Relaxed structures from a DFT study of interstitial H in amorphous InGaZnO4 of low density (4.75 g/cm³)

They can include metastable forms and reference structures, such as a clean host or a free molecule. Learned potentials proposed many of the starting structures, and made any amorphous part.

A periodic cell (Ga24HIn24O96Zn24, charge -1), relaxed in r2SCAN:
169
Lattice="13.6523 0 0 0 13.6523 0 0 0 13.6523" pbc="T T T"
O 0.611 0.474 0.032
In 10.94 9.559 0.039
In 5.737 2.538 0.052
Zn 7.877 5.112 0.17
In 12.772 12.74 0.311
O 6.163 0.556 0.374
O 11.421 7.642 0.534
O 1.88 6.343 0.592
O 12.628 10.672 0.559
O 9.75 4.95 0.652
In 2.072 1.751 0.826
O 8.86 9.608 0.867
O 7.601 7.007 1.043
Zn 9.443 13.573 1.079
O 6.663 3.994 1.195
Ga 0.66 5.092 1.186
In 5.421 7.692 1.179
Ga 7.504 10.81 1.372
O 1.816 3.696 1.473
O 3.584 8.71 1.48
O 11.33 13.64 1.547
O 4.113 2.002 1.555
Ga 2.093 7.678 1.846
O 0.5 8.515 1.75
Zn 5.03 0.162 1.881
O 3.755 12.427 2.147
Ga 13.639 10.277 2.174
O 8.366 12.171 2.182
O 6.159 9.895 2.298
O 13.614 12.252 2.38
Ga 9.875 4.82 2.455
In 12.322 7.549 2.457
O 9 1.142 2.553
O 13.362 5.712 2.628
In 4.05 10.41 2.575
Zn 8.507 7.152 2.691
O 1.635 1.268 2.906
Zn 10.789 1.617 2.915
Ga 6.474 4.357 2.95
O 10.446 6.545 3.032
O 1.831 10.617 2.971
In 1.884 12.86 2.996
In 3.264 3.207 3.191
O 10.854 3.511 3.186
O 12.252 9.508 3.214
O 5.531 7.36 3.25
Zn 11.988 12.869 3.291
O 6.259 0.312 3.398
O 4.688 4.793 3.388
O 8.134 5.193 3.362
Ga 8.039 13.501 3.427
O 2.346 6.722 3.469
Zn 6.723 8.87 3.848
Ga 4.107 6.483 4.042
O 12.186 1.042 4.215
In 0.356 2.209 4.349
O 8.458 8.049 4.339
O 6.843 3.188 4.363
O 1.74 3.808 4.436
In 0.625 5.637 4.495
Ga 5.928 1.613 4.598
O 11.276 11.717 4.599
O 4.107 1.985 4.743
O 3.777 9.941 4.691
Ga 2.073 10.605 4.836
Zn 12.3 10.067 5.043
Zn 11.158 3.763 5.052
In 10.315 6.995 5.11
O 12.431 7.04 5.069
O 2.212 12.481 5.066
O 8.557 13.252 5.166
O 13.016 3.844 5.42
In 7.845 4.656 5.577
O 6.338 9.406 5.653
O 0.63 10.002 5.655
Ga 9.849 12.065 5.681
O 3.98 7.144 5.766
O 9.929 5.013 5.874
Ga 4.611 8.925 6.027
O 0.485 1.05 6.109
H 9.793 1.815 6.194
O 5.971 1.009 6.339
Zn 7.638 7.95 6.26
O 10.629 2.267 6.398
In 12.13 0.7 6.498
Ga 4.282 1.814 6.622
O 0.921 5.98 6.581
O 6.903 6.163 6.617
Ga 1.749 13.426 6.58
O 9.216 10.718 6.738
O 9.519 7.808 6.802
O 12.072 9.475 6.912
Zn 0.366 4.094 7.015
In 12.97 7.477 7.054
O 10.925 12.774 7.093
Zn 7.376 10.365 7.207
O 4.95 3.37 7.32
O 8.122 3.461 7.278
In 7.601 0.18 7.38
O 2.933 0.922 7.437
In 2.588 7.254 7.458
Zn 9.96 3.815 7.692
O 3.855 8.978 7.693
In 0.367 10.318 7.729
O 0.984 12.326 7.808
O 6.592 12.004 7.859
O 0.909 8.347 8.085
Ga 6.581 3.15 8.215
O 6.907 8.692 8.168
In 10.827 10.712 8.174
O 11.62 6.742 8.532
Ga 9.96 7.601 8.518
O 0.691 3.274 8.638
Zn 9.924 0.022 8.659
O 12.216 0.844 8.651
In 6.765 6.591 8.682
Zn 4.172 4.411 8.768
O 2.884 5.769 8.826
Zn 1.999 1.744 8.99
O 11.279 3.906 9.011
O 6.827 1.589 9.07
Zn 5.142 9.075 9.212
O 12.695 11.021 9.202
O 6.15 4.589 9.382
O 8.783 6.462 9.405
O 10.138 9.146 9.446
Zn 12.597 2.528 9.522
In 13.33 12.923 9.511
Zn 1.434 4.891 9.625
O 9.875 11.863 9.734
O 3.314 2.945 9.751
Ga 11.7 5.467 9.885
In 6.455 11.841 9.856
O 5.403 7.311 10.064
O 1.156 0.484 10.238
O 9.825 0.935 10.398
O 13.414 5.37 10.504
O 4.963 10.53 10.477
In 7.89 1.397 10.837
Ga 9.38 10.121 10.807
O 7.643 10.516 10.959
Ga 9.032 6.505 11.232
O 6.639 13.385 11.211
Zn 6.337 4.256 11.28
O 13.278 2.6 11.422
O 10.709 5.777 11.438
Ga 3.16 3.102 11.525
In 10.443 12.891 11.522
O 1.979 4.573 11.809
O 12.532 13.229 11.809
Ga 0.571 1.05 11.898
Zn 5.704 7.016 11.857
Ga 0.104 4.291 11.967
O 7.492 5.789 11.998
O 9.174 8.198 12.009
Zn 6.001 10.192 12.054
O 7.237 2.806 12.165
O 10.451 10.808 12.16
O 2.351 1.766 12.419
O 4.647 3.769 12.358
O 8.896 13.406 12.931
O 6.288 8.586 13.039
Ga 7.059 13.028 12.959
Zn 3.174 5.509 13.097
Zn 11.255 5.856 13.371
O 4.797 6.359 13.386
O 13.013 4.858 13.526
Ga 8.075 8.321 13.456
O 6.53 11.393 13.565

A periodic cell (Ga24HIn24O96Zn24, charge -1), relaxed in HSE06:
169
Lattice="13.6523 0 0 0 13.6523 0 0 0 13.6523" pbc="T T T"
O 0.636 0.463 0.035
In 5.762 2.53 0.041
In 10.934 9.577 0.029
Zn 7.884 5.112 0.18
O 6.134 0.551 0.346
In 12.776 12.759 0.319
O 11.419 7.668 0.529
O 1.845 6.363 0.61
O 12.595 10.699 0.577
O 9.757 4.964 0.663
In 2.066 1.762 0.846
O 8.858 9.607 0.868
O 7.587 7.007 1.047
Zn 9.455 13.565 1.083
O 6.667 3.979 1.196
Ga 0.647 5.096 1.201
In 5.402 7.697 1.161
Ga 7.502 10.81 1.365
O 1.78 3.692 1.502
O 3.576 8.72 1.482
O 4.1 2.017 1.562
O 11.344 13.648 1.555
O 0.49 8.539 1.738
Zn 5.018 0.172 1.877
Ga 2.078 7.701 1.855
Ga 13.627 10.29 2.176
O 8.355 12.174 2.168
O 3.75 12.422 2.15
O 6.152 9.919 2.3
In 12.314 7.57 2.441
O 13.622 12.252 2.387
Ga 9.884 4.825 2.462
O 9.008 1.127 2.561
O 13.359 5.747 2.636
In 4.045 10.413 2.575
Zn 8.502 7.133 2.696
O 1.62 1.249 2.906
Zn 10.8 1.626 2.89
Ga 6.475 4.352 2.948
O 10.45 6.55 3.036
O 1.83 10.62 2.976
In 1.888 12.854 2.999
In 3.263 3.227 3.19
O 10.857 3.515 3.183
O 5.513 7.373 3.221
O 12.268 9.502 3.232
Zn 12.004 12.883 3.313
O 6.264 0.334 3.383
O 4.69 4.802 3.379
O 8.137 5.178 3.359
Ga 8.037 13.492 3.422
O 2.341 6.726 3.462
Zn 6.714 8.877 3.843
Ga 4.103 6.494 4.027
O 12.18 1.058 4.225
O 8.445 8.036 4.338
In 0.361 2.188 4.355
O 6.83 3.199 4.373
O 1.728 3.801 4.424
In 0.62 5.629 4.489
Ga 5.919 1.62 4.588
O 11.274 11.727 4.619
O 4.107 2.012 4.737
O 3.776 9.943 4.685
Ga 2.08 10.615 4.835
Zn 11.168 3.737 5.053
In 10.309 6.975 5.112
O 12.41 7.027 5.106
Zn 12.311 10.088 5.056
O 2.236 12.483 5.062
O 8.532 13.205 5.154
O 13.027 3.822 5.42
In 7.851 4.642 5.583
O 3.976 7.151 5.748
O 6.333 9.399 5.65
O 0.639 10.039 5.668
Ga 9.851 12.075 5.706
O 9.924 4.994 5.856
Ga 4.608 8.928 6.022
O 0.481 0.995 6.077
H 9.797 1.801 6.238
O 5.941 0.998 6.319
Zn 7.635 7.935 6.254
O 10.63 2.256 6.419
In 12.138 0.708 6.528
Ga 4.27 1.825 6.612
O 0.927 5.992 6.555
O 6.917 6.142 6.623
Ga 1.765 13.411 6.581
O 9.525 7.788 6.798
O 9.226 10.735 6.776
O 12.091 9.483 6.931
Zn 0.404 4.106 6.995
In 12.967 7.483 7.059
O 10.927 12.796 7.114
Zn 7.373 10.366 7.21
O 4.946 3.363 7.326
O 8.121 3.461 7.285
In 7.523 0.141 7.369
O 2.922 0.939 7.428
In 2.588 7.249 7.441
Zn 9.965 3.804 7.699
O 3.845 8.966 7.68
In 0.388 10.313 7.738
O 1.054 12.298 7.827
O 6.516 11.972 7.865
O 0.914 8.343 8.063
O 6.897 8.674 8.149
Ga 6.578 3.152 8.211
In 10.852 10.708 8.187
O 11.628 6.749 8.539
Ga 9.966 7.605 8.515
O 12.356 0.865 8.634
O 0.71 3.289 8.624
Zn 9.775 13.577 8.643
In 6.777 6.592 8.678
Zn 4.182 4.415 8.777
O 2.884 5.772 8.798
Zn 2.007 1.746 9.007
O 11.277 3.916 9.03
O 6.785 1.598 9.075
Zn 5.123 9.053 9.211
O 12.723 11.047 9.191
O 6.162 4.59 9.374
O 8.784 6.476 9.407
O 10.145 9.146 9.446
Zn 12.622 2.551 9.519
In 13.387 12.929 9.496
Zn 1.458 4.876 9.634
O 9.889 11.834 9.744
O 3.282 2.985 9.777
Ga 11.71 5.476 9.892
In 6.4 11.828 9.856
O 5.415 7.293 10.055
O 1.196 0.462 10.276
O 9.804 0.89 10.363
O 13.422 5.363 10.509
O 4.938 10.51 10.487
In 7.883 1.376 10.802
Ga 9.364 10.132 10.787
O 7.62 10.495 10.907
Ga 9.03 6.506 11.231
O 6.654 13.363 11.198
Zn 6.374 4.221 11.267
O 13.309 2.602 11.43
O 10.71 5.789 11.434
In 10.449 12.889 11.517
Ga 3.179 3.12 11.555
O 1.988 4.59 11.823
O 12.507 13.226 11.848
Ga 0.602 1.058 11.914
Zn 5.734 7.018 11.853
Ga 0.111 4.296 11.974
O 7.498 5.772 11.996
O 9.153 8.184 12.016
Zn 6.007 10.191 12.055
O 7.272 2.769 12.152
O 10.419 10.801 12.156
O 4.698 3.733 12.339
O 2.354 1.801 12.45
O 8.906 13.397 12.931
O 6.291 8.586 13.046
Ga 7.069 13.035 12.951
Zn 3.118 5.615 13.061
Zn 11.257 5.869 13.367
O 4.764 6.387 13.362
O 13.017 4.861 13.528
Ga 8.075 8.316 13.468
O 6.554 11.397 13.548
